Relaxed structures from a DFT study of a regular O atom near the interface of amorphous HfO2 on amorphous InGaZnO4

They can include metastable forms and reference structures, such as a clean host or a free molecule. Learned potentials proposed many of the starting structures, and made any amorphous part.

A reaction's end (Ga20HHf40In20O160Zn20, charge +1), relaxed in HSE06:
261
Lattice="11 0 0 0 11 0 0 0 26.3517" pbc="T T T"
O 7.899 0.927 0.029
O 6.076 8.372 0.129
In 1.73 9.321 0.235
O 4.393 5.7 0.419
O 5.134 0.075 0.468
O 3.443 8.268 0.645
Ga 0.812 4.328 0.697
H 7.355 3.112 0.76
In 9.588 2.094 0.896
O 10.387 5.623 0.948
Zn 5.079 1.988 1.024
O 0.251 7.947 1.102
O 7.652 9.762 1.549
O 7.197 5.557 1.817
Zn 7.015 7.658 1.75
In 4.791 9.579 1.813
O 0.712 10.285 1.837
In 1.823 1.033 1.923
O 0.643 2.807 1.918
In 9.703 9.539 1.893
Zn 7.24 0.617 2.023
O 1.851 5.329 1.958
O 6.627 2.517 2.136
O 3.568 2.149 2.236
In 3.655 6.604 2.181
Ga 9.011 5.553 2.339
O 8.857 7.511 2.375
Ga 0.667 6.737 2.46
O 9.21 0.908 2.676
O 9.221 3.716 2.731
O 5.322 7.803 2.821
O 3.16 10.435 2.821
Zn 2.954 3.816 2.9
Zn 6.2 4.23 2.935
O 1.994 7.813 3.1
O 5.84 10.935 3.373
O 4.496 4.912 3.458
Ga 1.587 9.591 3.587
Zn 4.153 0.903 3.743
O 10.496 5.948 3.68
In 0.101 3.847 3.801
Zn 8.204 2.457 3.881
O 10.363 9.32 3.949
O 1.21 0.62 4.097
In 10.195 0.385 4.626
O 1.986 4.008 4.577
O 7.682 6.043 4.582
In 9.14 7.642 4.573
In 5.784 7.22 4.783
Ga 6.825 10.423 4.818
O 7.287 8.697 4.927
O 6.755 3.302 4.954
O 3.674 6.843 4.963
O 8.171 0.693 5.239
O 10.218 2.63 5.21
O 3.725 1.703 5.421
O 2.062 9.436 5.429
In 3.615 4.854 5.555
Ga 7.255 4.819 5.885
In 2.007 0.611 6.107
Zn 5.43 2.159 6.059
Ga 3.001 8.03 6.141
O 5.966 0.095 6.314
O 5.632 5.61 6.303
O 9.912 7.521 6.508
O 10.963 10.744 6.513
O 4.769 8.471 6.707
Zn 0.393 8.796 6.808
Ga 10.637 3.047 6.962
Ga 7.737 0.969 7.1
O 0.065 4.765 7.432
O 8.325 4.879 7.389
O 1.827 7.436 7.4
Ga 4.877 10.144 7.465
O 0.999 1.917 7.613
O 3.284 4.514 7.569
Ga 9.749 6.085 7.599
O 6.483 2.261 7.678
Zn 5.544 6.952 7.739
O 3.129 10.686 7.7
O 9.195 2.162 7.779
Zn 1.736 5.613 8.105
O 8.454 10.584 8.069
In 10.386 0.381 8.453
O 7.178 7.285 8.696
O 0.585 9.529 8.848
In 7.795 3.457 8.931
O 5.752 10.417 9.024
Zn 2.03 2.255 9.171
Ga 4.197 4.53 9.262
O 4.502 6.429 9.267
O 10.237 6.655 9.341
In 7.55 9.195 9.271
Ga 2.369 9.987 9.263
Zn 5.497 1.386 9.455
O 3.936 2.68 9.546
O 6.104 4.48 10.001
O 3.631 8.896 10.01
O 2.392 5.392 10.116
Ga 10.886 8.317 10.073
O 2.149 0.461 10.281
O 7.172 1.953 10.284
O 10.084 0.904 10.41
O 8.986 3.958 10.623
In 6.322 6.598 10.552
Ga 3.149 7.131 10.551
O 9.264 9.013 10.6
Ga 9.609 5.681 10.796
O 1.358 2.744 10.954
O 1.383 7.897 11.07
O 6.473 8.779 11.085
Ga 4.901 9.833 11.113
O 5.029 0.658 11.297
In 8.319 0.68 11.386
Zn 0.644 0.608 11.562
In 3.382 1.838 11.575
Ga 1.7 4.4 11.638
O 8.163 6.434 11.618
Zn 6.79 3.37 11.698
O 10.986 5.194 11.908
O 4.542 6.729 11.874
O 3.489 3.91 12.147
In 9.863 3.243 12.482
In 8.582 8.451 12.543
O 0.289 9.954 12.578
O 4.225 9.408 12.789
O 7.937 2.178 12.905
Ga 4.463 5.215 12.885
Ga 1.044 8.326 12.956
O 8.113 10.515 13.034
O 10.78 1.57 13.201
O 6.187 4.533 13.158
O 2.648 1.021 13.329
O 10.382 7.481 13.345
O 1.999 6.702 13.446
Zn 5.522 8.255 13.486
O 1.169 3.92 13.593
Zn 7.754 5.808 13.719
O 7.228 7.643 13.832
O 9.385 4.611 14
Zn 10.273 10.732 13.961
Hf 0.221 5.73 14.124
Zn 3.273 10.324 14.151
Hf 1.434 2.125 14.463
Hf 7.448 0.987 14.649
O 4.252 5.515 14.711
O 1.845 8.858 14.744
O 5.68 2.275 15.084
Hf 2.984 7.135 15.255
O 4.708 8.207 15.315
Hf 5.673 4.251 15.4
O 8.988 10.912 15.418
O 0.672 0.319 15.541
O 7.342 5.218 15.687
O 6.103 10.848 15.72
O 8.461 2.369 15.756
O 2.886 2.62 15.843
O 1.641 5.666 15.82
O 0.122 2.796 15.943
O 10.204 6.026 15.913
O 3.375 10.734 16.063
Hf 9.185 4.291 16.201
Hf 4.535 1.274 16.517
Hf 10.029 1.173 16.61
Hf 1.314 9.72 16.701
Hf 5.82 9.056 16.757
O 7.514 8.112 16.915
O 2.405 7.846 17.128
O 10.812 8.265 17.138
O 5.396 4.288 17.339
Hf 0.605 6.407 17.438
Hf 1.757 3.344 17.468
O 10.87 4.336 17.655
O 5.095 7.415 17.902
O 10.445 10.603 17.861
O 5.855 1.471 18.042
O 8.302 4.63 17.973
Hf 6.728 6.112 18.148
Hf 9.041 8.776 18.118
O 3.483 2.285 18.251
O 2.245 10.23 18.347
O 9.355 2.003 18.36
O 2.104 5.142 18.536
O 5.096 9.923 18.52
O 1.052 1.932 18.615
O 7.966 10.421 18.605
Hf 3.544 8.486 19.001
Hf 5.224 3.213 19.148
O 8.128 7.186 19.157
Hf 9.791 3.832 19.323
O 10.593 6.093 19.328
Hf 2.58 0.83 19.631
Hf 6.295 0.241 19.749
Hf 9.615 0.444 19.661
O 5.82 5.302 19.695
O 1.668 7.748 19.673
O 9.977 8.864 19.983
O 6.835 2.5 20.18
O 4.558 1.262 20.355
Hf 1.397 5.747 20.363
O 0.457 0.186 20.619
O 8.613 4.796 20.589
O 2.987 9.914 20.6
O 0.45 3.99 20.673
O 4.262 7.586 20.653
O 4.164 3.818 20.785
O 9.589 2.265 20.885
Hf 9.277 6.743 20.868
O 8.089 0.17 20.96
Hf 0.797 9.113 21.012
O 2.286 1.958 21.329
O 5.984 9.903 21.436
Hf 4.699 5.696 21.575
O 0.209 7.021 21.738
Hf 0.404 2.194 21.802
Hf 7.568 3.452 21.776
O 7.863 7.81 21.82
O 2.575 5.918 21.972
Hf 4.195 9.212 22.223
Hf 4.116 2.308 22.296
O 6.548 5.142 22.274
Hf 7.889 9.753 22.395
O 2.085 8.712 22.59
O 10.079 9.508 22.56
O 4.044 0.203 22.823
O 9.062 5.744 22.82
O 6.149 2.345 22.856
O 5.12 7.354 23.068
O 4.168 4.257 23.218
O 0.526 0.838 23.429
O 0.389 3.414 23.43
Hf 1.587 6.988 23.413
Hf 7.267 6.68 23.492
O 8.489 3.104 23.634
O 8.499 0.004 24.012
O 7.282 8.666 24.124
O 3.117 2.052 24.196
Hf 9.854 4.527 24.218
Hf 10.379 10.393 24.349
O 3.974 9.252 24.488
O 6.104 0.229 24.564
O 0.189 6.06 24.624
Hf 7.075 2.007 24.734
O 2.999 6.342 24.676
Hf 4.089 0.237 24.844
O 5.925 5.823 24.873
O 0.618 8.641 24.895
Hf 1.16 2.056 24.969
Hf 3.965 4.374 25.17
O 8.57 6.147 25.253
Hf 4.618 7.433 25.298
O 5.339 2.836 25.617
Hf 7.291 9.965 25.77
O 10.782 0.808 25.913
O 10.61 3.393 25.857
O 2.184 3.703 25.947
Hf 10.188 7.28 25.885
O 9.301 9.181 25.909
O 2.354 0.383 26.107
O 7.854 3.41 26.297
Zn 7.031 5.228 26.299

A reaction's end (Ga20HHf40In20O160Zn20, charge +1), relaxed in HSE06:
261
Lattice="11 0 0 0 11 0 0 0 26.3517" pbc="T T T"
O 7.935 1.13 0.112
O 6.062 8.436 0.127
In 1.722 9.337 0.227
O 4.382 5.757 0.435
O 5.207 0.112 0.491
Ga 0.866 4.327 0.697
O 3.436 8.305 0.663
Zn 5.058 2.028 0.92
In 9.713 2.04 0.946
O 10.403 5.603 0.865
O 0.207 7.961 1.117
H 7.192 2.947 1.457
O 7.694 9.802 1.524
Zn 6.966 7.492 1.605
O 7.199 5.412 1.695
In 4.856 9.576 1.795
In 1.895 1.024 1.919
In 9.716 9.462 1.861
O 0.751 10.281 1.879
O 0.719 2.798 1.965
O 1.84 5.335 1.991
Zn 7.309 0.621 2.063
O 6.608 2.593 2.139
O 3.639 2.151 2.245
Ga 9.025 5.511 2.193
In 3.644 6.619 2.187
O 8.775 7.437 2.318
Ga 0.663 6.758 2.458
O 9.229 3.681 2.648
O 9.221 0.943 2.755
O 5.348 7.779 2.799
O 3.237 10.436 2.841
Zn 2.989 3.806 2.913
Zn 6.282 4.361 3.11
O 2.002 7.811 3.101
O 5.913 10.987 3.381
O 4.503 4.92 3.497
O 10.467 5.933 3.625
Ga 1.671 9.598 3.571
Zn 4.207 0.91 3.752
In 0.13 3.869 3.776
O 10.281 9.257 3.922
O 1.226 0.601 4.108
Zn 8.399 2.479 4.058
O 7.59 5.994 4.537
In 9.081 7.58 4.522
In 10.213 0.285 4.613
O 1.998 3.994 4.585
In 5.744 7.232 4.788
Ga 6.859 10.416 4.834
O 6.8 3.297 4.936
O 7.266 8.675 4.948
O 3.652 6.848 4.979
O 10.19 2.682 5.188
O 8.213 0.663 5.288
O 3.739 1.707 5.42
O 2.07 9.433 5.42
In 3.597 4.857 5.58
Ga 7.229 4.819 5.914
In 2.017 0.605 6.106
Zn 5.438 2.144 6.068
Ga 2.986 8.033 6.163
O 5.971 0.087 6.315
O 5.609 5.599 6.325
O 9.885 7.487 6.461
O 10.967 10.719 6.514
O 4.759 8.465 6.718
Zn 0.356 8.77 6.801
Ga 10.629 3.052 6.956
Ga 7.744 0.957 7.128
O 0.058 4.764 7.437
O 8.321 4.877 7.389
O 1.796 7.433 7.4
Ga 4.879 10.141 7.468
O 0.996 1.917 7.588
O 3.26 4.514 7.586
Ga 9.744 6.086 7.599
O 6.496 2.269 7.665
O 3.129 10.678 7.696
O 9.202 2.16 7.779
Zn 5.54 6.954 7.754
Zn 1.719 5.616 8.133
O 8.462 10.575 8.094
In 10.395 0.377 8.454
O 7.178 7.276 8.702
O 0.58 9.524 8.847
In 7.795 3.459 8.939
O 5.758 10.423 9.019
Zn 2.024 2.261 9.157
Ga 4.187 4.532 9.273
O 4.494 6.43 9.274
O 10.234 6.663 9.336
In 7.545 9.186 9.285
Ga 2.363 9.985 9.264
Zn 5.487 1.381 9.462
O 3.934 2.677 9.538
O 6.097 4.479 10.003
O 3.627 8.9 10.014
O 2.383 5.398 10.121
Ga 10.883 8.323 10.084
O 2.135 0.468 10.264
O 7.165 1.95 10.274
O 10.084 0.91 10.405
O 8.991 3.964 10.612
In 6.314 6.595 10.566
Ga 3.144 7.134 10.563
O 9.259 9.012 10.608
Ga 9.606 5.688 10.795
O 1.358 2.752 10.939
O 1.382 7.901 11.073
O 6.458 8.771 11.083
Ga 4.893 9.829 11.128
O 5.014 0.655 11.297
In 8.319 0.68 11.376
Zn 0.641 0.618 11.562
In 3.37 1.843 11.568
Ga 1.692 4.402 11.643
O 8.16 6.437 11.62
Zn 6.767 3.364 11.699
O 10.982 5.2 11.906
O 4.534 6.73 11.878
O 3.488 3.915 12.137
In 9.846 3.247 12.482
In 8.582 8.454 12.555
O 0.277 9.952 12.562
O 4.223 9.408 12.803
O 7.924 2.18 12.887
Ga 4.451 5.22 12.895
Ga 1.043 8.33 12.963
O 8.063 10.512 13.011
O 10.773 1.576 13.192
O 6.176 4.535 13.154
O 2.628 1.022 13.315
O 10.381 7.486 13.349
O 2.001 6.705 13.446
Zn 5.526 8.272 13.515
O 1.171 3.924 13.589
Zn 7.747 5.805 13.724
O 7.229 7.644 13.84
O 9.384 4.616 13.994
Zn 10.289 10.733 13.959
Hf 0.221 5.732 14.126
Zn 3.258 10.333 14.153
Hf 1.43 2.13 14.467
Hf 7.423 0.977 14.629
O 4.25 5.521 14.718
O 1.839 8.862 14.741
O 5.658 2.267 15.084
Hf 2.983 7.148 15.262
O 4.713 8.212 15.337
Hf 5.665 4.245 15.405
O 8.968 10.897 15.382
O 0.667 0.321 15.514
O 8.441 2.366 15.714
O 7.342 5.203 15.677
O 6.093 10.84 15.725
O 2.878 2.62 15.846
O 1.643 5.677 15.819
O 0.103 2.796 15.936
O 10.2 6.019 15.91
O 3.347 10.745 16.058
Hf 9.183 4.279 16.196
Hf 4.527 1.266 16.529
Hf 10.003 1.164 16.571
Hf 1.313 9.741 16.714
Hf 5.844 9.046 16.779
O 7.519 8.056 16.942
O 2.404 7.864 17.133
O 10.808 8.265 17.135
O 5.391 4.296 17.341
Hf 0.598 6.414 17.436
Hf 1.764 3.352 17.478
O 10.884 4.344 17.649
O 10.479 10.609 17.817
O 5.099 7.421 17.919
O 5.856 1.48 18.044
O 8.312 4.629 17.966
Hf 9.048 8.762 18.139
Hf 6.749 6.117 18.156
O 9.34 1.987 18.297
O 3.477 2.285 18.258
O 2.255 10.265 18.354
O 2.104 5.149 18.545
O 5.104 9.935 18.517
O 7.966 10.409 18.569
O 1.04 1.985 18.665
Hf 3.549 8.508 19.003
Hf 5.221 3.22 19.148
O 8.129 7.193 19.205
Hf 9.829 3.784 19.3
O 10.595 6.133 19.322
Hf 9.672 0.423 19.639
Hf 6.316 0.259 19.742
Hf 2.562 0.849 19.676
O 5.841 5.299 19.703
O 1.676 7.773 19.686
O 9.99 8.952 19.974
O 6.839 2.515 20.178
O 4.561 1.281 20.37
Hf 1.383 5.767 20.361
O 8.648 4.785 20.549
O 0.519 0.176 20.614
O 2.996 9.927 20.611
O 9.704 2.205 20.747
O 0.428 4.035 20.723
O 4.267 7.607 20.655
O 4.172 3.835 20.787
O 8.113 0.178 20.928
Hf 9.263 6.7 20.904
Hf 0.813 9.125 21.018
O 2.279 1.994 21.386
O 5.995 9.926 21.438
Hf 4.678 5.726 21.576
Hf 7.532 3.557 21.737
O 0.169 7.033 21.743
Hf 0.386 2.24 21.857
O 7.919 7.841 21.872
O 2.553 5.935 21.974
Hf 4.193 9.224 22.232
Hf 4.132 2.338 22.306
O 6.512 5.222 22.284
Hf 7.899 9.79 22.394
O 2.082 8.693 22.597
O 10.059 9.559 22.58
O 4.062 0.231 22.835
O 6.171 2.442 22.899
O 8.948 5.647 22.871
O 5.092 7.406 23.08
O 8.732 2.884 23.236
O 4.147 4.289 23.204
Hf 1.542 6.963 23.424
O 0.602 0.819 23.454
O 0.412 3.389 23.52
Hf 7.246 6.743 23.549
O 8.515 0.124 24.052
O 7.241 8.787 24.123
O 3.244 2.104 24.283
Hf 9.689 4.417 24.322
Hf 10.409 10.41 24.359
O 3.967 9.281 24.496
O 6.135 0.341 24.613
Hf 7.331 2.022 24.574
O 0.102 6.02 24.577
O 2.963 6.361 24.697
Hf 4.137 0.244 24.848
O 5.868 5.875 24.871
O 0.627 8.638 24.888
Hf 1.216 2.069 24.977
Hf 3.993 4.396 25.158
O 8.481 6.404 25.266
Hf 4.579 7.456 25.307
O 8.173 3.684 25.53
O 5.526 3.102 25.74
Hf 10.17 7.274 25.835
Hf 7.305 10.041 25.786
O 10.863 0.769 25.941
O 10.717 3.319 25.921
O 9.322 9.251 25.894
O 2.257 3.699 25.999
O 2.424 0.384 26.148
Zn 6.835 4.908 26.219
